Relaxed surfaces of W2Si (P4/nmm)

Miller indices refer to the conventional cell with roughly a = 3.2 Å, c = 8.6 Å. A slab's termination, or an adsorbate's site, needn't be the most stable one. Unless it was free, the lattice is the bulk crystal's, which may come from another functional.

A (001) slab with H added as an adsorbate (HSi8W16), relaxed in RPBE with the first 12 atoms held:
25
Lattice="6.4264 0 0 0 6.4264 0 0 0 22.0999" pbc="T T F"
Si 0.803 0.803 6.2
Si 4.017 0.803 6.2
Si 0.803 4.017 6.2
Si 4.017 4.017 6.2
W 2.41 2.41 7.439
W 5.623 2.41 7.439
W 2.41 5.623 7.439
W 5.623 5.623 7.439
W 0.803 0.803 9.002
W 4.017 0.803 9.002
W 0.803 4.017 9.002
W 4.017 4.017 9.002
W 2.41 2.41 10.58
W 5.623 2.41 10.593
W 2.41 5.623 10.593
W 5.623 5.623 10.618
W 0.816 0.816 12.154
W 4.003 0.816 12.154
W 0.816 4.003 12.154
W 4.003 4.003 12.154
Si 5.623 2.41 13.382
Si 2.41 5.623 13.382
Si 2.41 2.41 13.51
Si 5.623 5.623 13.473
H 2.41 2.41 15.009

A (001) slab with H added as an adsorbate (HSi8W16), relaxed in RPBE with the first 12 atoms held:
25
Lattice="6.4264 0 0 0 6.4264 0 0 0 22.0999" pbc="T T F"
Si 0.803 0.803 6.2
Si 4.017 0.803 6.2
Si 0.803 4.017 6.2
Si 4.017 4.017 6.2
W 2.41 2.41 7.439
W 5.623 2.41 7.439
W 2.41 5.623 7.439
W 5.623 5.623 7.439
W 0.803 0.803 9.002
W 4.017 0.803 9.002
W 0.803 4.017 9.002
W 4.017 4.017 9.002
W 2.399 2.399 10.6
W 5.634 2.399 10.6
W 2.399 5.634 10.6
W 5.634 5.634 10.6
W 4.017 4.017 12.083
W 0.803 0.803 12.243
W 4.017 0.803 12.185
W 0.803 4.017 12.185
Si 2.438 2.438 13.408
Si 5.595 2.438 13.408
Si 2.438 5.595 13.408
Si 5.595 5.595 13.408
H 0.803 0.803 14

A (001) slab with Cl added as an adsorbate (ClSi8W16), relaxed in RPBE with the first 12 atoms held:
25
Lattice="6.4264 0 0 0 6.4264 0 0 0 22.0999" pbc="T T F"
Si 0.803 0.803 6.2
Si 4.017 0.803 6.2
Si 0.803 4.017 6.2
Si 4.017 4.017 6.2
W 2.41 2.41 7.439
W 5.623 2.41 7.439
W 2.41 5.623 7.439
W 5.623 5.623 7.439
W 0.803 0.803 9.002
W 4.017 0.803 9.002
W 0.803 4.017 9.002
W 4.017 4.017 9.002
W 2.41 2.41 10.57
W 5.623 2.41 10.591
W 2.41 5.623 10.591
W 5.623 5.623 10.614
W 0.819 0.819 12.157
W 4.001 0.819 12.157
W 0.819 4.001 12.157
W 4.001 4.001 12.157
Si 5.623 2.41 13.375
Si 2.41 5.623 13.375
Si 2.41 2.41 13.511
Si 5.623 5.623 13.467
Cl 2.411 2.411 15.629
